Relaxed structures: Pm-3m HfIr3(111) on Fm-3m Au(111)

1 cell of HfIr3(111) on 4 of Au(111), with [01-1] along [10-1]; the film is strained by +4.7% and +4.7% in the plane and −2.0% along its normal. The learned potential PET-MAD placed the film on the substrate, for up to three pairs of terminations. DFT then relaxed up to 6 Å on each side of the interface, with the rest of the substrate held and the rest of the film rigid, and the same atoms of each slab alone.

The interface (20 Au, 6 Hf and 18 Ir atoms), relaxed in r2SCAN+rVV10:
44
Lattice="5.8147 0 0 -2.9074 5.0357 0 0 0 36" pbc="T T F"
Au 0.001 1.676 6.565
Au 2.909 1.676 6.565
Au -1.452 4.194 6.565
Au 1.455 4.194 6.565
Au 1.454 2.514 8.993
Au 4.361 2.514 8.993
Au 0 5.032 8.993
Au 2.908 5.032 8.993
Au 1.454 0.839 11.364
Au 4.361 0.839 11.364
Au 0 3.357 11.364
Au 2.907 3.357 11.364
Au 0.006 1.673 13.73
Au 2.913 1.678 13.689
Au -1.453 4.199 13.729
Au 1.464 4.198 13.73
Au -1.438 2.517 16.073
Au 1.46 2.518 16.075
Au -2.896 5.033 16.13
Au 0.012 5.028 16.073
Ir 1.493 0.844 18.37
Ir 4.339 0.856 18.381
Ir 2.926 3.328 18.37
Hf 0.016 3.352 18.438
Hf -2.887 5.029 20.538
Ir -1.424 2.516 20.552
Ir 1.463 2.517 20.552
Ir 0.02 5.017 20.552
Ir 0.024 1.671 22.768
Hf 2.931 1.669 22.791
Ir -1.434 4.189 22.767
Ir 1.476 4.186 22.768
Ir 1.482 0.827 24.987
Ir 4.391 0.826 24.988
Hf 0.029 3.345 24.988
Ir 2.936 3.346 24.987
Ir 2.936 0.004 27.226
Ir -1.438 2.497 27.227
Ir 1.496 2.498 27.227
Hf -2.881 5.021 27.235
Hf 2.931 1.665 29.342
Ir 0.027 1.66 29.376
Ir -1.421 4.181 29.377
Ir 1.493 4.19 29.378

The strained slab of Pm-3m HfIr3(111) alone (6 Hf and 18 Ir atoms), relaxed in r2SCAN+rVV10:
24
Lattice="5.8147 0 0 -2.9074 5.0357 0 0 0 25.6" pbc="T T F"
Hf 0.003 3.342 7.324
Ir 1.44 0.828 7.357
Ir 4.346 0.847 7.364
Ir 2.91 3.397 7.355
Hf 5.805 0.013 9.495
Ir 1.422 2.544 9.47
Ir -1.421 2.555 9.469
Ir -0.008 4.992 9.468
Ir 0.001 1.69 11.702
Hf 2.91 1.679 11.709
Ir -1.452 4.199 11.702
Ir 1.45 4.197 11.701
Ir 1.456 0.842 13.916
Ir 4.365 0.841 13.917
Hf 0.004 3.36 13.917
Ir 2.91 3.361 13.916
Hf 0 0 16.165
Ir 2.91 0.018 16.155
Ir 1.47 2.513 16.156
Ir 4.35 2.512 16.156
Ir 0.001 1.675 18.306
Hf 2.905 1.679 18.271
Ir -1.447 4.196 18.306
Ir 1.467 4.205 18.307
